Relaxed structures: BaIn2Te4

In BaIn2Te4, every In atom was replaced by Ga or Tl. Each began in the structure of BaIn2Te4, and the atoms and the lattice relaxed within its symmetry.

BaIn2Te4 (P4/nbm), relaxed in r2SCAN (our DFT code):
{"group": "P4/nbm", "origin": 2, "cell": {"a": 8.681, "c": 7.191}, "sites": [["Ba", "2a", 0.25, 0.25, 0], ["In", "2c", 0.25, 0.75, 0], ["In", "2d", 0.25, 0.75, 0.5], ["Te", "8m", 0.0728, 0.5728, 0.2485]]}

BaIn2Te4 (P4/nbm), relaxed in PBEsol (our DFT code):
{"group": "P4/nbm", "origin": 2, "cell": {"a": 8.475, "c": 7.062}, "sites": [["Ba", "2a", 0.25, 0.25, 0], ["In", "2c", 0.25, 0.75, 0], ["In", "2d", 0.25, 0.75, 0.5], ["Te", "8m", 0.0671, 0.5671, 0.2497]]}

BaIn2Te4 (P4/nbm), relaxed in r2SCAN+D3(BJ)-ATM (our DFT code):
{"group": "P4/nbm", "origin": 2, "cell": {"a": 8.599, "c": 7.15}, "sites": [["Ba", "2a", 0.25, 0.25, 0], ["In", "2c", 0.25, 0.75, 0], ["In", "2d", 0.25, 0.75, 0.5], ["Te", "8m", 0.071, 0.571, 0.2495]]}

BaIn2Te4 (P4/nbm), relaxed in WC (SIESTA):
{"group": "P4/nbm", "origin": 2, "cell": {"a": 8.503, "c": 7.095}, "sites": [["Ba", "2a", 0.25, 0.25, 0], ["In", "2c", 0.25, 0.75, 0], ["In", "2d", 0.25, 0.75, 0.5], ["Te", "8m", 0.0658, 0.5658, 0.2497]]}

BaGa2Te4 (P4/nbm), relaxed in PBEsol (our DFT code):
{"group": "P4/nbm", "origin": 2, "cell": {"a": 8.405, "c": 6.666}, "sites": [["Ba", "2a", 0.25, 0.25, 0], ["Ga", "2c", 0.25, 0.75, 0], ["Ga", "2d", 0.25, 0.75, 0.5], ["Te", "8m", 0.0775, 0.5775, 0.2519]]}

BaGa2Te4 (P4/nbm), relaxed in r2SCAN+D3(BJ)-ATM (our DFT code):
{"group": "P4/nbm", "origin": 2, "cell": {"a": 8.524, "c": 6.739}, "sites": [["Ba", "2a", 0.25, 0.25, 0], ["Ga", "2c", 0.25, 0.75, 0], ["Ga", "2d", 0.25, 0.75, 0.5], ["Te", "8m", 0.0815, 0.5815, 0.2515]]}

BaGa2Te4 (P4/nbm), relaxed in WC (SIESTA):
{"group": "P4/nbm", "origin": 2, "cell": {"a": 8.426, "c": 6.698}, "sites": [["Ba", "2a", 0.25, 0.25, 0], ["Ga", "2c", 0.25, 0.75, 0], ["Ga", "2d", 0.25, 0.75, 0.5], ["Te", "8m", 0.0758, 0.5758, 0.2522]]}

BaTl2Te4 (P4/nbm), relaxed in PBEsol (our DFT code):
{"group": "P4/nbm", "origin": 2, "cell": {"a": 8.525, "c": 7.04}, "sites": [["Ba", "2a", 0.25, 0.25, 0], ["Te", "8m", 0.0591, 0.5591, 0.2483], ["Tl", "2c", 0.25, 0.75, 0], ["Tl", "2d", 0.25, 0.75, 0.5]]}

BaTl2Te4 (P4/nbm), relaxed in r2SCAN+D3(BJ)-ATM (our DFT code):
{"group": "P4/nbm", "origin": 2, "cell": {"a": 8.623, "c": 7.198}, "sites": [["Ba", "2a", 0.25, 0.25, 0], ["Te", "8m", 0.0641, 0.5641, 0.2488], ["Tl", "2c", 0.25, 0.75, 0], ["Tl", "2d", 0.25, 0.75, 0.5]]}

BaGa2Te4 (P4/nbm), held on the lattice of BaIn2Te4, relaxed in r2SCAN (our DFT code):
{"group": "P4/nbm", "origin": 2, "cell": {"a": 8.681, "c": 7.192}, "sites": [["Ba", "2a", 0.25, 0.25, 0], ["Ga", "2c", 0.25, 0.75, 0], ["Ga", "2d", 0.25, 0.75, 0.5], ["Te", "8m", 0.0883, 0.5883, 0.2471]]}

BaGa2Te4 (P4/nbm), held on the lattice of BaIn2Te4, relaxed in PBEsol (our DFT code):
{"group": "P4/nbm", "origin": 2, "cell": {"a": 8.475, "c": 7.062}, "sites": [["Ba", "2a", 0.25, 0.25, 0], ["Ga", "2c", 0.25, 0.75, 0], ["Ga", "2d", 0.25, 0.75, 0.5], ["Te", "8m", 0.0831, 0.5831, 0.2478]]}

BaGa2Te4 (P4/nbm), held on the lattice of BaIn2Te4, relaxed in r2SCAN+D3(BJ)-ATM (our DFT code):
{"group": "P4/nbm", "origin": 2, "cell": {"a": 8.599, "c": 7.151}, "sites": [["Ba", "2a", 0.25, 0.25, 0], ["Ga", "2c", 0.25, 0.75, 0], ["Ga", "2d", 0.25, 0.75, 0.5], ["Te", "8m", 0.0867, 0.5867, 0.248]]}
